Relaxed point defects in K2Mo3O10 (Pnma)

Each is one defect in a periodic cell, named by the atoms that it adds and removes. Nearby atoms may have rearranged, and its site needn't be the most stable one. Unless it was free, the lattice is the bulk crystal's, which may come from another functional.

One O vacancy (K16Mo24O79, net moment 2 μB), relaxed in r2SCAN:
119
Lattice="0 7.5785 -9.1326 0 -7.5785 -9.1326 -13.0019 0 -18.2652" pbc="T T T"
O -12.072 -0.137 -33.511
K -11.743 1.895 -31.408
O -9.36 0.075 -30.779
O -11.703 -1.67 -30.495
Mo -11.488 -1.715 -28.789
O -9.812 -1.7 -28.489
O -11.943 -3.568 -28.413
O -12.066 -0.009 -28.249
O -12.066 3.798 -28.249
K -9.617 1.895 -27.963
O -12.174 -1.915 -26.534
O -12.174 5.704 -26.534
O -11.62 -5.684 -26.34
O -10.074 -3.533 -26.205
Mo -11.774 -3.801 -26.065
O -10.246 -0.031 -26.112
O -10.246 3.82 -26.112
Mo -11.957 -0.065 -25.971
O -12.211 1.895 -26.029
Mo -11.957 3.854 -25.971
O -7.801 1.895 -25.923
O -12.072 -3.652 -24.378
O -12.22 -0.386 -24.3
O -12.22 4.175 -24.3
Mo -5.332 -0.033 -24.169
Mo -8.007 1.895 -24.215
O -9.601 -5.684 -23.904
O -9.685 1.895 -23.912
O -7.418 -3.901 -23.708
O -7.496 0.103 -23.725
O -7.496 3.686 -23.725
K -9.945 -1.954 -23.578
O -5.52 -1.903 -23.644
K -9.945 5.743 -23.578
K -12.048 1.895 -22.718
O -7.53 1.895 -21.966
O -5.564 -0.085 -21.918
O -9.425 -0.049 -21.661
O -9.425 3.838 -21.661
O -9.36 -3.864 -21.647
O -7.401 -1.903 -21.578
O -7.401 5.692 -21.578
Mo -7.723 0.023 -21.486
Mo -7.723 3.766 -21.486
Mo -7.658 -3.832 -21.432
O -11.703 -2.119 -21.362
Mo -5.031 -1.853 -21.39
O -7.475 0.307 -19.802
O -7.475 3.483 -19.802
O -7.433 -7.287 -19.745
O -7.433 -4.08 -19.745
Mo -11.488 -2.074 -19.657
O -5.259 -1.784 -19.684
O -9.812 -2.089 -19.357
O -11.943 -0.221 -19.28
O -2.526 0.536 -19.267
K -9.564 1.895 -18.931
K -5.522 -5.684 -18.464
K -5.576 1.895 -18.513
K -7.56 -1.843 -17.927
Mo -1.915 1.895 -17.884
K -7.56 5.632 -17.927
K -3.359 -1.761 -17.742
O -0.82 0.488 -17.36
O -10.074 -0.257 -17.073
Mo -11.774 0.012 -16.932
O -3.332 1.895 -16.942
O -7.733 1.895 -16.786
O -5.573 -3.44 -16.712
O -5.479 -0.29 -16.685
O -5.479 4.079 -16.685
O -5.573 7.229 -16.712
Mo -7.923 1.895 -15.074
Mo -5.332 -3.756 -15.037
Mo -5.272 -0.035 -14.994
Mo -5.272 3.825 -14.994
O -5.649 -5.684 -14.945
O -5.581 1.895 -14.867
O -3.636 -3.811 -14.845
O -3.573 0.022 -14.749
O -3.573 3.767 -14.749
O -7.418 0.112 -14.575
O -5.52 -1.887 -14.512
K -1.141 -1.65 -14.067
K -3.111 -5.684 -12.901
O -5.564 -3.704 -12.786
O -7.379 1.895 -12.789
O -5.507 -0.131 -12.712
O -5.507 3.92 -12.712
K -3.376 1.895 -12.644
O -0.92 -3.85 -12.514
O -3.347 -1.977 -12.525
O -3.347 5.767 -12.525
Mo -5.031 -1.936 -12.257
Mo -7.658 0.043 -12.299
O -0.967 0.377 -12.155
O -0.967 3.412 -12.155
Mo -0.823 -3.815 -10.821
O -5.259 -2.005 -10.552
O -0.373 -5.684 -10.519
Mo -1.264 0.036 -10.488
Mo -1.264 3.753 -10.488
O -0.968 -1.848 -10.401
O -2.983 0.072 -10.363
O -2.983 3.718 -10.363
O -0.968 5.637 -10.401
O -2.526 -4.326 -10.135
O -1.032 1.895 -9.929
K -3.359 -2.028 -8.61
O -0.82 -4.277 -8.227
O -1.066 0.091 -8.223
O -1.066 3.698 -8.223
O -3.257 1.895 -8.021
Mo -1.575 1.895 -7.736
O -1.367 1.895 -6.031
O -3.636 0.022 -5.712
K -1.141 -2.139 -4.934
O -0.92 0.061 -3.381
Mo -0.823 0.026 -1.688
